Relaxed point defects in TiNiRh2 (Cmcm)

Each is one defect in a periodic cell, named by the atoms that it adds and removes. Nearby atoms may have rearranged, and its site needn't be the most stable one. Unless it was free, the lattice is the bulk crystal's, which may come from another functional.

One Ti vacancy (Ni16Rh32Ti15, net moment 17.2 μB), relaxed in r2SCAN:
63
Lattice="5.5035 0 8.537 -5.5035 0 8.537 -5.5035 -9.0309 0" pbc="T T T"
Rh -4.148 -5.421 3.134
Ni -5.503 -7.573 3.211
Ti -2.735 -7.58 3.206
Rh -1.4 -5.334 3.199
Ni -2.749 -3.082 3.195
Ti 0 -3.055 3.231
Rh -1.349 -0.822 3.181
Rh 1.349 -0.822 3.181
Rh -6.851 -8.204 5.328
Rh -4.156 -8.204 5.328
Ni -2.752 -5.941 5.336
Rh -4.095 -3.704 5.299
Ti -2.752 -1.465 5.336
Ni 0 -1.455 5.319
Ti -5.503 -5.957 5.371
Rh -1.409 -3.704 5.372
Ti -5.503 -3.055 7.44
Ti -8.239 -7.58 7.465
Ni -5.503 -7.59 7.463
Ti -2.768 -7.58 7.465
Ni 0 -7.573 7.46
Rh -1.355 -5.421 7.538
Rh 1.355 -5.421 7.538
Rh -6.904 -5.334 7.472
Rh -4.103 -5.334 7.472
Ni -2.755 -3.082 7.476
Ti 0 -3.08 7.487
Ni 2.755 -3.082 7.476
Rh -4.155 -0.822 7.49
Rh -1.342 -0.841 7.46
Rh 1.342 -0.841 7.46
Rh 4.155 -0.822 7.49
Rh -6.845 -8.205 9.604
Rh -4.162 -8.205 9.604
Rh -9.683 -8.083 9.604
Rh -1.324 -8.083 9.604
Ti -5.503 -5.969 9.604
Ni -8.206 -5.932 9.604
Ni -2.801 -5.932 9.604
Rh -1.408 -3.719 9.604
Rh 1.408 -3.719 9.604
Rh -6.889 -3.648 9.604
Rh -4.118 -3.648 9.604
Ni 0 -1.461 9.604
Ni -5.503 -1.403 9.604
Ti -2.739 -1.426 9.604
Ti 2.739 -1.426 9.604
Ni -5.503 -7.59 11.745
Ti -2.768 -7.58 11.743
Rh -1.355 -5.421 11.671
Rh -4.103 -5.334 11.736
Ni -2.755 -3.082 11.732
Ti 0 -3.08 11.721
Rh -1.342 -0.841 11.748
Rh 1.342 -0.841 11.748
Ti -5.503 -5.957 13.837
Rh -1.409 -3.704 13.836
Rh -6.851 -8.204 13.88
Rh -4.156 -8.204 13.88
Ni -2.752 -5.941 13.873
Rh -4.095 -3.704 13.909
Ti -2.752 -1.465 13.873
Ni 0 -1.455 13.89
